Relaxed structures from a DFT study of CO adsorbed on Ru(10-15) precovered with 8.9 CO per nm²

They can include metastable forms and reference structures, such as a clean host or a free molecule. Learned potentials proposed many of the starting structures, and made any amorphous part.

A slab (C13O13Ru80), relaxed in rev-vdW-DF2 with the first 40 atoms held:
106
Lattice="12.5651 0 0 -1.1695 10.7792 0 0 0 22.5" pbc="T T F"
Ru 6.883 0.747 6
Ru 6.591 3.442 6
Ru 6.299 6.136 6
Ru 6.006 8.831 6
Ru 0.308 0.034 6.134
Ru 0.016 2.728 6.134
Ru -0.276 5.423 6.134
Ru -0.569 8.118 6.134
Ru 4.544 1.856 6.804
Ru 4.252 4.551 6.804
Ru 3.96 7.246 6.804
Ru 3.667 9.941 6.804
Ru 10.535 1.143 6.937
Ru 10.242 3.838 6.937
Ru 9.95 6.533 6.937
Ru 9.657 9.227 6.937
Ru 2.498 0.271 7.607
Ru 2.205 2.966 7.607
Ru 1.913 5.661 7.607
Ru 1.621 8.355 7.607
Ru 8.196 2.252 7.741
Ru 7.903 4.947 7.741
Ru 7.611 7.642 7.741
Ru 7.318 10.337 7.741
Ru 0.159 1.381 8.411
Ru -0.134 4.075 8.411
Ru -0.426 6.77 8.411
Ru -0.718 9.465 8.411
Ru 6.149 0.667 8.544
Ru 5.857 3.362 8.544
Ru 5.564 6.057 8.544
Ru 5.272 8.752 8.544
Ru 10.385 2.49 9.214
Ru 10.092 5.185 9.214
Ru 9.8 7.88 9.214
Ru 9.508 10.574 9.214
Ru 3.81 1.777 9.348
Ru 3.518 4.471 9.348
Ru 3.225 7.166 9.348
Ru 2.933 9.861 9.348
Ru 8.345 0.904 9.99
Ru 8.039 3.597 9.996
Ru 7.76 6.296 9.992
Ru 7.46 8.986 10.003
Ru 1.758 0.19 10.12
Ru 1.471 2.892 10.118
Ru 1.171 5.586 10.116
Ru 0.89 8.273 10.122
Ru 6 2.019 10.777
Ru 5.699 4.699 10.781
Ru 5.411 7.411 10.765
Ru 5.117 10.09 10.779
Ru 11.969 1.296 10.92
Ru 11.656 3.99 10.892
Ru 11.392 6.693 10.923
Ru 11.074 9.382 10.896
Ru 3.93 0.416 11.568
Ru 3.325 5.813 11.583
Ru 3.048 8.511 11.646
Ru 9.633 2.412 11.69
Ru 3.631 3.119 11.683
Ru 9.343 5.104 11.689
Ru 9.056 7.798 11.695
Ru 8.768 10.484 11.688
Ru 1.553 1.539 12.346
Ru 1.036 6.935 12.321
Ru 1.233 4.267 12.418
Ru 0.687 9.595 12.434
Ru 7.659 0.804 12.537
Ru 7.335 3.537 12.463
Ru 7.039 6.212 12.539
Ru 6.717 8.911 12.464
Ru 11.796 2.64 13.189
Ru 11.5 5.357 13.196
Ru 11.238 8.032 13.197
Ru 10.927 10.735 13.196
Ru 5.049 4.625 13.341
Ru 4.68 7.335 13.326
Ru 4.448 9.97 13.329
Ru 5.348 1.932 13.373
C 3.407 2.08 13.577
C 8.317 0.878 14.325
O 2.472 1.829 14.328
C 1.428 4.526 14.308
C 7.697 6.322 14.328
C 1.052 9.503 14.308
C 10.64 3.901 14.41
C 10.094 9.264 14.431
C 6.018 3.425 14.71
C 11.82 1.276 14.766
C 4.583 5.966 14.838
C 11.256 6.661 14.77
C 5.23 8.698 14.766
C 5.304 0.586 14.894
O 9.9 3.808 15.31
O 9.355 9.187 15.335
O 8.66 0.918 15.423
O 1.581 4.66 15.445
O 8.045 6.377 15.423
O 1.278 9.448 15.438
O 6.548 3.477 15.757
O 5.705 8.751 15.839
O 11.798 1.291 15.934
O 11.234 6.679 15.939
O 5.072 0.472 16.033
O 4.312 5.891 15.975

A slab (C13O13Ru80), relaxed in rev-vdW-DF2 with the first 40 atoms held:
106
Lattice="12.5651 0 0 -1.1695 10.7792 0 0 0 22.5" pbc="T T F"
Ru 6.883 0.747 6
Ru 6.591 3.442 6
Ru 6.299 6.136 6
Ru 6.006 8.831 6
Ru 0.308 0.034 6.134
Ru 0.016 2.728 6.134
Ru -0.276 5.423 6.134
Ru -0.569 8.118 6.134
Ru 4.544 1.856 6.804
Ru 4.252 4.551 6.804
Ru 3.96 7.246 6.804
Ru 3.667 9.941 6.804
Ru 10.535 1.143 6.937
Ru 10.242 3.838 6.937
Ru 9.95 6.533 6.937
Ru 9.657 9.227 6.937
Ru 2.498 0.271 7.607
Ru 2.205 2.966 7.607
Ru 1.913 5.661 7.607
Ru 1.621 8.355 7.607
Ru 8.196 2.252 7.741
Ru 7.903 4.947 7.741
Ru 7.611 7.642 7.741
Ru 7.318 10.337 7.741
Ru 0.159 1.381 8.411
Ru -0.134 4.075 8.411
Ru -0.426 6.77 8.411
Ru -0.718 9.465 8.411
Ru 6.149 0.667 8.544
Ru 5.857 3.362 8.544
Ru 5.564 6.057 8.544
Ru 5.272 8.752 8.544
Ru 10.385 2.49 9.214
Ru 10.092 5.185 9.214
Ru 9.8 7.88 9.214
Ru 9.508 10.574 9.214
Ru 3.81 1.777 9.348
Ru 3.518 4.471 9.348
Ru 3.225 7.166 9.348
Ru 2.933 9.861 9.348
Ru 8.344 0.908 9.99
Ru 8.04 3.599 10.001
Ru 7.759 6.294 9.99
Ru 7.461 8.988 10.007
Ru 1.754 0.184 10.124
Ru 1.471 2.888 10.118
Ru 1.17 5.58 10.113
Ru 0.883 8.282 10.132
Ru 5.996 2.021 10.769
Ru 5.703 4.7 10.768
Ru 5.412 7.413 10.767
Ru 5.128 10.091 10.763
Ru 11.966 1.313 10.922
Ru 11.668 3.991 10.888
Ru 11.384 6.675 10.921
Ru 11.088 9.383 10.921
Ru 3.922 0.427 11.571
Ru 3.637 3.121 11.639
Ru 3.338 5.814 11.573
Ru 3.053 8.513 11.628
Ru 9.633 2.408 11.687
Ru 9.341 5.103 11.686
Ru 9.045 7.795 11.706
Ru 8.754 10.494 11.703
Ru 0.67 9.622 12.345
Ru 1.634 1.512 12.433
Ru 1.268 4.232 12.417
Ru 1.049 6.963 12.435
Ru 7.624 0.826 12.537
Ru 7.301 3.517 12.463
Ru 7.037 6.219 12.538
Ru 6.721 8.907 12.462
Ru 11.779 2.621 13.214
Ru 11.481 5.357 13.216
Ru 11.257 8.081 13.163
Ru 10.968 10.695 13.168
Ru 5.29 1.962 13.328
Ru 4.995 4.6 13.323
Ru 4.703 7.351 13.313
Ru 4.408 9.99 13.309
C 1.494 7.454 14.228
C 8.233 0.866 14.346
C 2.057 1.282 14.281
C 10.529 3.875 14.315
C 1.493 4.303 14.316
C 7.644 6.295 14.346
C 10.13 9.272 14.427
C 5.233 0.547 14.832
C 11.641 1.423 14.773
C 5.717 3.349 14.8
C 4.569 5.943 14.816
C 11.159 6.484 14.788
C 5.177 8.746 14.768
O 9.729 3.785 15.17
O 1.718 7.728 15.329
O 9.376 9.188 15.319
O 2.247 1.162 15.414
O 8.545 0.879 15.453
O 1.655 4.338 15.458
O 7.962 6.343 15.451
O 11.529 1.24 15.918
O 6.14 3.399 15.893
O 4.266 5.927 15.947
O 11.048 6.668 15.934
O 5.629 8.782 15.85
O 5.022 0.515 15.983

A slab (C13O13Ru80), relaxed in rev-vdW-DF2 with the first 40 atoms held:
106
Lattice="12.5651 0 0 -1.1695 10.7792 0 0 0 22.5" pbc="T T F"
Ru 6.883 0.747 6
Ru 6.591 3.442 6
Ru 6.299 6.136 6
Ru 6.006 8.831 6
Ru 0.308 0.034 6.134
Ru 0.016 2.728 6.134
Ru -0.276 5.423 6.134
Ru -0.569 8.118 6.134
Ru 4.544 1.856 6.804
Ru 4.252 4.551 6.804
Ru 3.96 7.246 6.804
Ru 3.667 9.941 6.804
Ru 10.535 1.143 6.937
Ru 10.242 3.838 6.937
Ru 9.95 6.533 6.937
Ru 9.657 9.227 6.937
Ru 2.498 0.271 7.607
Ru 2.205 2.966 7.607
Ru 1.913 5.661 7.607
Ru 1.621 8.355 7.607
Ru 8.196 2.252 7.741
Ru 7.903 4.947 7.741
Ru 7.611 7.642 7.741
Ru 7.318 10.337 7.741
Ru 0.159 1.381 8.411
Ru -0.134 4.075 8.411
Ru -0.426 6.77 8.411
Ru -0.718 9.465 8.411
Ru 6.149 0.667 8.544
Ru 5.857 3.362 8.544
Ru 5.564 6.057 8.544
Ru 5.272 8.752 8.544
Ru 10.385 2.49 9.214
Ru 10.092 5.185 9.214
Ru 9.8 7.88 9.214
Ru 9.508 10.574 9.214
Ru 3.81 1.777 9.348
Ru 3.518 4.471 9.348
Ru 3.225 7.166 9.348
Ru 2.933 9.861 9.348
Ru 8.345 0.908 9.99
Ru 8.041 3.599 10.002
Ru 7.76 6.294 9.989
Ru 7.461 8.988 10.007
Ru 1.754 0.184 10.123
Ru 1.471 2.888 10.118
Ru 1.17 5.58 10.113
Ru 0.883 8.283 10.132
Ru 5.996 2.021 10.77
Ru 5.704 4.701 10.768
Ru 5.413 7.413 10.768
Ru 5.129 10.092 10.763
Ru 11.966 1.313 10.922
Ru 11.669 3.991 10.887
Ru 11.384 6.675 10.921
Ru 11.088 9.383 10.919
Ru 3.922 0.427 11.572
Ru 3.638 3.122 11.638
Ru 3.339 5.814 11.572
Ru 3.054 8.514 11.628
Ru 9.636 2.408 11.688
Ru 9.343 5.103 11.687
Ru 9.047 7.795 11.705
Ru 8.756 10.494 11.702
Ru 0.671 9.624 12.345
Ru 1.636 1.514 12.432
Ru 1.27 4.234 12.417
Ru 1.051 6.964 12.435
Ru 7.629 0.827 12.536
Ru 7.302 3.518 12.463
Ru 7.042 6.22 12.537
Ru 6.721 8.907 12.462
Ru 11.785 2.623 13.214
Ru 11.486 5.356 13.215
Ru 11.258 8.081 13.165
Ru 10.971 10.697 13.169
Ru 5.293 1.963 13.326
Ru 4.999 4.602 13.321
Ru 4.706 7.351 13.312
Ru 4.412 9.992 13.308
C 1.509 7.471 14.22
C 8.257 0.874 14.338
C 2.081 1.311 14.278
C 10.557 3.879 14.339
C 1.507 4.331 14.313
C 7.668 6.298 14.338
C 10.139 9.274 14.434
C 5.26 0.551 14.834
C 11.666 1.414 14.772
C 5.75 3.353 14.787
C 4.601 5.947 14.82
C 11.181 6.498 14.786
C 5.207 8.75 14.756
O 9.771 3.789 15.206
O 1.741 7.753 15.318
O 9.39 9.191 15.33
O 8.58 0.892 15.442
O 2.283 1.206 15.41
O 7.998 6.346 15.44
O 1.674 4.378 15.454
O 5.676 8.789 15.831
O 11.573 1.24 15.921
O 6.195 3.405 15.871
O 11.09 6.677 15.934
O 5.066 0.521 15.988
O 4.319 5.934 15.957

A slab (C13O13Ru80), relaxed in rev-vdW-DF2 with the first 40 atoms held:
106
Lattice="12.5651 0 0 -1.1695 10.7792 0 0 0 22.5" pbc="T T F"
Ru 6.883 0.747 6
Ru 6.591 3.442 6
Ru 6.299 6.136 6
Ru 6.006 8.831 6
Ru 0.308 0.034 6.134
Ru 0.016 2.728 6.134
Ru -0.276 5.423 6.134
Ru -0.569 8.118 6.134
Ru 4.544 1.856 6.804
Ru 4.252 4.551 6.804
Ru 3.96 7.246 6.804
Ru 3.667 9.941 6.804
Ru 10.535 1.143 6.937
Ru 10.242 3.838 6.937
Ru 9.95 6.533 6.937
Ru 9.657 9.227 6.937
Ru 2.498 0.271 7.607
Ru 2.205 2.966 7.607
Ru 1.913 5.661 7.607
Ru 1.621 8.355 7.607
Ru 8.196 2.252 7.741
Ru 7.903 4.947 7.741
Ru 7.611 7.642 7.741
Ru 7.318 10.337 7.741
Ru 0.159 1.381 8.411
Ru -0.134 4.075 8.411
Ru -0.426 6.77 8.411
Ru -0.718 9.465 8.411
Ru 6.149 0.667 8.544
Ru 5.857 3.362 8.544
Ru 5.564 6.057 8.544
Ru 5.272 8.752 8.544
Ru 10.385 2.49 9.214
Ru 10.092 5.185 9.214
Ru 9.8 7.88 9.214
Ru 9.508 10.574 9.214
Ru 3.81 1.777 9.348
Ru 3.518 4.471 9.348
Ru 3.225 7.166 9.348
Ru 2.933 9.861 9.348
Ru 8.334 0.903 10.001
Ru 8.05 3.601 9.992
Ru 7.749 6.294 10.002
Ru 7.467 8.991 9.993
Ru 1.765 0.193 10.119
Ru 1.461 2.889 10.124
Ru 1.176 5.577 10.127
Ru 0.879 8.272 10.113
Ru 6.003 2.007 10.766
Ru 5.705 4.717 10.766
Ru 5.417 7.395 10.767
Ru 5.118 10.108 10.769
Ru 11.952 1.287 10.897
Ru 11.684 3.997 10.925
Ru 11.366 6.695 10.897
Ru 11.094 9.382 10.918
Ru 3.934 0.426 11.639
Ru 3.623 3.126 11.572
Ru 3.336 5.812 11.632
Ru 3.048 8.517 11.573
Ru 9.632 2.409 11.696
Ru 9.341 5.104 11.695
Ru 9.052 7.793 11.696
Ru 8.756 10.497 11.698
Ru 1.327 4.235 12.327
Ru 1.557 1.559 12.435
Ru 0.982 6.901 12.439
Ru 0.752 9.628 12.409
Ru 7.601 0.83 12.461
Ru 7.325 3.523 12.539
Ru 7.014 6.215 12.461
Ru 6.745 8.911 12.539
Ru 11.809 2.67 13.188
Ru 11.533 5.325 13.19
Ru 11.211 8.04 13.21
Ru 10.92 10.727 13.201
Ru 5.288 1.906 13.315
Ru 4.971 4.659 13.316
Ru 4.706 7.298 13.313
Ru 4.418 10.047 13.328
C 1.707 1.967 14.3
C 7.932 3.592 14.349
C 1.366 6.642 14.293
C 1.212 9.779 14.259
C 10.89 1.161 14.355
C 10.328 6.587 14.376
C 7.333 8.976 14.354
C 6.031 0.669 14.789
C 4.834 3.265 14.81
C 11.485 3.968 14.76
C 5.454 6.032 14.776
C 4.329 8.643 14.828
C 10.757 9.331 14.752
O 10.103 1.117 15.222
O 9.555 6.464 15.248
O 1.83 2.175 15.431
O 1.604 6.496 15.415
O 1.427 9.866 15.389
O 8.253 3.628 15.453
O 7.633 9.009 15.464
O 6.472 0.716 15.875
O 4.553 3.222 15.946
O 11.424 3.967 15.927
O 5.901 6.08 15.86
O 10.609 9.341 15.912
O 4.082 8.599 15.971

A slab (C13O13Ru80), relaxed in rev-vdW-DF2 with the first 40 atoms held:
106
Lattice="12.5651 0 0 -1.1695 10.7792 0 0 0 22.5" pbc="T T F"
Ru 6.883 0.747 6
Ru 6.591 3.442 6
Ru 6.299 6.136 6
Ru 6.006 8.831 6
Ru 0.308 0.034 6.134
Ru 0.016 2.728 6.134
Ru -0.276 5.423 6.134
Ru -0.569 8.118 6.134
Ru 4.544 1.856 6.804
Ru 4.252 4.551 6.804
Ru 3.96 7.246 6.804
Ru 3.667 9.941 6.804
Ru 10.535 1.143 6.937
Ru 10.242 3.838 6.937
Ru 9.95 6.533 6.937
Ru 9.657 9.227 6.937
Ru 2.498 0.271 7.607
Ru 2.205 2.966 7.607
Ru 1.913 5.661 7.607
Ru 1.621 8.355 7.607
Ru 8.196 2.252 7.741
Ru 7.903 4.947 7.741
Ru 7.611 7.642 7.741
Ru 7.318 10.337 7.741
Ru 0.159 1.381 8.411
Ru -0.134 4.075 8.411
Ru -0.426 6.77 8.411
Ru -0.718 9.465 8.411
Ru 6.149 0.667 8.544
Ru 5.857 3.362 8.544
Ru 5.564 6.057 8.544
Ru 5.272 8.752 8.544
Ru 10.385 2.49 9.214
Ru 10.092 5.185 9.214
Ru 9.8 7.88 9.214
Ru 9.508 10.574 9.214
Ru 3.81 1.777 9.348
Ru 3.518 4.471 9.348
Ru 3.225 7.166 9.348
Ru 2.933 9.861 9.348
Ru 8.335 0.903 10.002
Ru 8.052 3.601 9.992
Ru 7.751 6.294 10.003
Ru 7.469 8.991 9.993
Ru 1.765 0.193 10.118
Ru 1.461 2.889 10.123
Ru 1.177 5.577 10.128
Ru 0.88 8.272 10.113
Ru 6.003 2.007 10.767
Ru 5.707 4.716 10.767
Ru 5.419 7.395 10.767
Ru 5.119 10.107 10.769
Ru 11.954 1.287 10.895
Ru 11.685 3.996 10.925
Ru 11.367 6.694 10.897
Ru 11.094 9.382 10.918
Ru 3.936 0.424 11.638
Ru 3.624 3.125 11.572
Ru 3.339 5.811 11.631
Ru 3.051 8.517 11.572
Ru 9.636 2.409 11.696
Ru 9.345 5.103 11.696
Ru 9.055 7.793 11.698
Ru 8.76 10.497 11.697
Ru 1.329 4.231 12.327
Ru 1.562 1.556 12.433
Ru 0.988 6.898 12.438
Ru 0.754 9.623 12.409
Ru 7.602 0.829 12.462
Ru 7.333 3.523 12.538
Ru 7.016 6.215 12.462
Ru 6.752 8.912 12.538
Ru 11.815 2.666 13.19
Ru 11.539 5.327 13.189
Ru 11.22 8.034 13.207
Ru 10.926 10.724 13.204
Ru 5.294 1.907 13.315
Ru 4.978 4.657 13.314
Ru 4.713 7.298 13.31
Ru 4.424 10.046 13.327
C 1.763 1.922 14.301
C 7.976 3.593 14.335
C 1.411 6.601 14.278
C 7.371 8.979 14.342
C 1.238 9.726 14.255
C 10.924 1.173 14.383
C 10.361 6.587 14.401
C 6.057 0.67 14.78
C 4.883 3.271 14.818
C 11.536 3.963 14.763
C 5.501 6.037 14.756
C 4.374 8.644 14.833
C 10.788 9.349 14.755
O 10.157 1.123 15.267
O 9.606 6.468 15.288
O 1.906 2.111 15.432
O 8.32 3.631 15.432
O 1.672 6.431 15.391
O 7.689 9.013 15.448
O 1.465 9.785 15.385
O 5.974 6.088 15.829
O 6.506 0.718 15.863
O 11.504 3.977 15.931
O 10.666 9.341 15.918
O 4.63 3.233 15.961
O 4.151 8.601 15.982

A slab (C13O13Ru80), relaxed in rev-vdW-DF2 with the first 40 atoms held:
106
Lattice="12.5651 0 0 -1.1695 10.7792 0 0 0 22.5" pbc="T T F"
Ru 6.883 0.747 6
Ru 6.591 3.442 6
Ru 6.299 6.136 6
Ru 6.006 8.831 6
Ru 0.308 0.034 6.134
Ru 0.016 2.728 6.134
Ru -0.276 5.423 6.134
Ru -0.569 8.118 6.134
Ru 4.544 1.856 6.804
Ru 4.252 4.551 6.804
Ru 3.96 7.246 6.804
Ru 3.667 9.941 6.804
Ru 10.535 1.143 6.937
Ru 10.242 3.838 6.937
Ru 9.95 6.533 6.937
Ru 9.657 9.227 6.937
Ru 2.498 0.271 7.607
Ru 2.205 2.966 7.607
Ru 1.913 5.661 7.607
Ru 1.621 8.355 7.607
Ru 8.196 2.252 7.741
Ru 7.903 4.947 7.741
Ru 7.611 7.642 7.741
Ru 7.318 10.337 7.741
Ru 0.159 1.381 8.411
Ru -0.134 4.075 8.411
Ru -0.426 6.77 8.411
Ru -0.718 9.465 8.411
Ru 6.149 0.667 8.544
Ru 5.857 3.362 8.544
Ru 5.564 6.057 8.544
Ru 5.272 8.752 8.544
Ru 10.385 2.49 9.214
Ru 10.092 5.185 9.214
Ru 9.8 7.88 9.214
Ru 9.508 10.574 9.214
Ru 3.81 1.777 9.348
Ru 3.518 4.471 9.348
Ru 3.225 7.166 9.348
Ru 2.933 9.861 9.348
Ru 8.323 0.904 9.992
Ru 8.026 3.595 10.005
Ru 7.743 6.293 9.992
Ru 7.446 8.988 9.99
Ru 1.751 0.195 10.146
Ru 1.472 2.888 10.124
Ru 1.172 5.569 10.106
Ru 0.89 8.277 10.141
Ru 5.996 2.02 10.766
Ru 5.705 4.702 10.77
Ru 5.403 7.414 10.786
Ru 5.111 10.084 10.78
Ru 11.983 1.315 10.946
Ru 11.677 4.003 10.926
Ru 11.116 9.379 10.893
Ru 11.398 6.679 10.958
Ru 3.898 0.409 11.583
Ru 3.631 3.119 11.633
Ru 3.336 5.818 11.581
Ru 3.05 8.514 11.64
Ru 9.645 2.364 11.71
Ru 9.348 5.139 11.708
Ru 9.05 7.798 11.667
Ru 8.755 10.49 11.669
Ru 1.58 1.544 12.332
Ru 1.015 6.891 12.423
Ru 0.741 9.642 12.386
Ru 7.557 0.807 12.528
Ru 1.295 4.2 12.459
Ru 6.986 6.221 12.526
Ru 6.746 8.911 12.511
Ru 7.347 3.519 12.577
Ru 11.849 2.631 13.169
C 9.297 3.732 13.21
Ru 11.544 5.327 13.178
Ru 10.908 10.754 13.238
Ru 5.243 1.968 13.299
Ru 4.989 4.592 13.321
Ru 11.177 8.032 13.262
Ru 4.355 9.981 13.338
Ru 4.684 7.343 13.354
C 9.314 9.175 13.376
O 8.322 9.087 14.147
O 10.153 3.834 14.172
C 1.733 3.899 14.287
C 1.48 7.019 14.271
C -0.315 9.597 14.319
C 8.049 0.884 14.377
C 7.549 6.235 14.356
C 4.753 0.487 14.704
C 11.641 1.017 14.812
C 5.721 3.322 14.787
C 4.566 5.935 14.838
C 10.947 6.989 14.853
C 4.991 8.749 14.852
O 1.977 3.719 15.404
O 1.692 7.079 15.403
O 0.255 9.655 15.358
O 8.336 0.941 15.489
O 7.86 6.228 15.463
O 4.214 0.528 15.743
O 11.422 1.321 15.914
O 6.11 3.333 15.895
O 10.815 6.592 15.937
O 4.312 5.863 15.978
O 5.343 8.799 15.969

A slab (C12O12Ru80), relaxed in rev-vdW-DF2 with the first 40 atoms held:
104
Lattice="12.5651 0 0 -1.1695 10.7792 0 0 0 22.5" pbc="T T F"
Ru 6.883 0.747 6
Ru 6.591 3.442 6
Ru 6.299 6.136 6
Ru 6.006 8.831 6
Ru 0.308 0.034 6.134
Ru 0.016 2.728 6.134
Ru -0.276 5.423 6.134
Ru -0.569 8.118 6.134
Ru 4.544 1.856 6.804
Ru 4.252 4.551 6.804
Ru 3.96 7.246 6.804
Ru 3.667 9.941 6.804
Ru 10.535 1.143 6.937
Ru 10.242 3.838 6.937
Ru 9.95 6.533 6.937
Ru 9.657 9.227 6.937
Ru 2.498 0.271 7.607
Ru 2.205 2.966 7.607
Ru 1.913 5.661 7.607
Ru 1.621 8.355 7.607
Ru 8.196 2.252 7.741
Ru 7.903 4.947 7.741
Ru 7.611 7.642 7.741
Ru 7.318 10.337 7.741
Ru 0.159 1.381 8.411
Ru -0.134 4.075 8.411
Ru -0.426 6.77 8.411
Ru -0.718 9.465 8.411
Ru 6.149 0.667 8.544
Ru 5.857 3.362 8.544
Ru 5.564 6.057 8.544
Ru 5.272 8.752 8.544
Ru 10.385 2.49 9.214
Ru 10.092 5.185 9.214
Ru 9.8 7.88 9.214
Ru 9.508 10.574 9.214
Ru 3.81 1.777 9.348
Ru 3.518 4.471 9.348
Ru 3.225 7.166 9.348
Ru 2.933 9.861 9.348
Ru 8.335 0.91 9.988
Ru 8.05 3.599 10.003
Ru 7.757 6.287 9.99
Ru 7.446 8.989 9.995
Ru 1.749 0.193 10.141
Ru 1.471 2.885 10.122
Ru 1.177 5.572 10.107
Ru 0.885 8.277 10.134
Ru 5.991 2.025 10.761
Ru 5.705 4.697 10.766
Ru 5.41 7.406 10.787
Ru 5.117 10.093 10.781
Ru 11.985 1.302 10.939
Ru 11.663 3.998 10.914
Ru 11.396 6.696 10.949
Ru 11.114 9.38 10.885
Ru 3.896 0.415 11.579
Ru 3.629 3.12 11.633
Ru 3.344 5.813 11.576
Ru 3.044 8.506 11.643
Ru 9.622 2.406 11.722
Ru 9.334 5.092 11.736
Ru 9.051 7.799 11.669
Ru 8.756 10.494 11.669
Ru 1.601 1.54 12.326
Ru 1.272 4.203 12.448
Ru 1.028 6.904 12.412
Ru 0.736 9.64 12.388
Ru 7.572 0.846 12.534
Ru 7.312 3.517 12.457
Ru 7.014 6.189 12.537
Ru 6.742 8.912 12.51
Ru 11.832 2.621 13.11
Ru 11.5 5.331 13.114
Ru 10.901 10.753 13.238
Ru 5.233 1.961 13.312
Ru 4.988 4.595 13.329
Ru 4.692 7.345 13.344
Ru 11.177 8.033 13.254
Ru 4.361 9.978 13.318
C 9.31 9.182 13.374
O 8.315 9.088 14.142
C 1.663 3.883 14.286
C 1.481 7.009 14.265
C -0.323 9.596 14.326
C 8.088 0.979 14.367
C 7.595 6.159 14.354
C 4.774 0.514 14.708
C 11.643 1.082 14.767
C 5.601 3.3 14.827
C 4.573 5.937 14.836
C 10.961 6.897 14.783
C 5.068 8.752 14.819
O 1.888 3.7 15.406
O 1.686 7.059 15.398
O 0.243 9.649 15.367
O 8.377 1.054 15.478
O 7.898 6.138 15.464
O 4.251 0.46 15.755
O 11.438 1.467 15.849
O 10.854 6.405 15.835
O 5.965 3.317 15.942
O 5.453 8.82 15.924
O 4.312 5.898 15.977
